Relaxed crystal structures

Nd2CoSb4 (P-4m2), relaxed in r2SCAN+rVV10:
{"group": "P-4m2", "cell": {"a": 4.372, "c": 9.657}, "sites": [["Nd", "2g", 0, 0.5, 0.2363], ["Co", "1a", 0, 0, 0], ["Sb", "1c", 0.5, 0.5, 0.5], ["Sb", "1d", 0, 0, 0.5], ["Sb", "2g", 0, 0.5, 0.8734]]}

Nd2NiSb4 (P-4m2), relaxed in r2SCAN+rVV10:
{"group": "P-4m2", "cell": {"a": 4.343, "c": 9.673}, "sites": [["Nd", "2g", 0, 0.5, 0.2359], ["Ni", "1a", 0, 0, 0], ["Sb", "1c", 0.5, 0.5, 0.5], ["Sb", "1d", 0, 0, 0.5], ["Sb", "2g", 0, 0.5, 0.8778]]}

Tb2AuSb4 (P-4m2), relaxed in r2SCAN+rVV10:
{"group": "P-4m2", "cell": {"a": 4.362, "c": 9.62}, "sites": [["Tb", "2g", 0, 0.5, 0.2427], ["Au", "1a", 0, 0, 0], ["Sb", "1c", 0.5, 0.5, 0.5], ["Sb", "1d", 0, 0, 0.5], ["Sb", "2g", 0, 0.5, 0.8377]]}

La2GaSb4 (P-4m2), relaxed in r2SCAN+rVV10:
{"group": "P-4m2", "cell": {"a": 4.408, "c": 10.461}, "sites": [["La", "2g", 0, 0.5, 0.2595], ["Ga", "1a", 0, 0, 0], ["Sb", "1c", 0.5, 0.5, 0.5], ["Sb", "1d", 0, 0, 0.5], ["Sb", "2g", 0, 0.5, 0.8486]]}

La2AuSb4 (P-4m2), relaxed in r2SCAN+rVV10:
{"group": "P-4m2", "cell": {"a": 4.492, "c": 10.004}, "sites": [["La", "2g", 0, 0.5, 0.2412], ["Au", "1a", 0, 0, 0], ["Sb", "1c", 0.5, 0.5, 0.5], ["Sb", "1d", 0, 0, 0.5], ["Sb", "2g", 0, 0.5, 0.8497]]}

Nd2ZnSb4 (P-4m2), relaxed in r2SCAN+rVV10:
{"group": "P-4m2", "cell": {"a": 4.343, "c": 10.15}, "sites": [["Nd", "2g", 0, 0.5, 0.2497], ["Zn", "1a", 0, 0, 0], ["Sb", "1c", 0.5, 0.5, 0.5], ["Sb", "1d", 0, 0, 0.5], ["Sb", "2g", 0, 0.5, 0.8499]]}

Pr2BeSb4 (P-4m2), relaxed in r2SCAN:
{"group": "P-4m2", "cell": {"a": 4.344, "c": 9.939}, "sites": [["Pr", "2g", 0, 0.5, 0.2411], ["Be", "1a", 0, 0, 0], ["Sb", "1c", 0.5, 0.5, 0.5], ["Sb", "1d", 0, 0, 0.5], ["Sb", "2g", 0, 0.5, 0.8706]]}
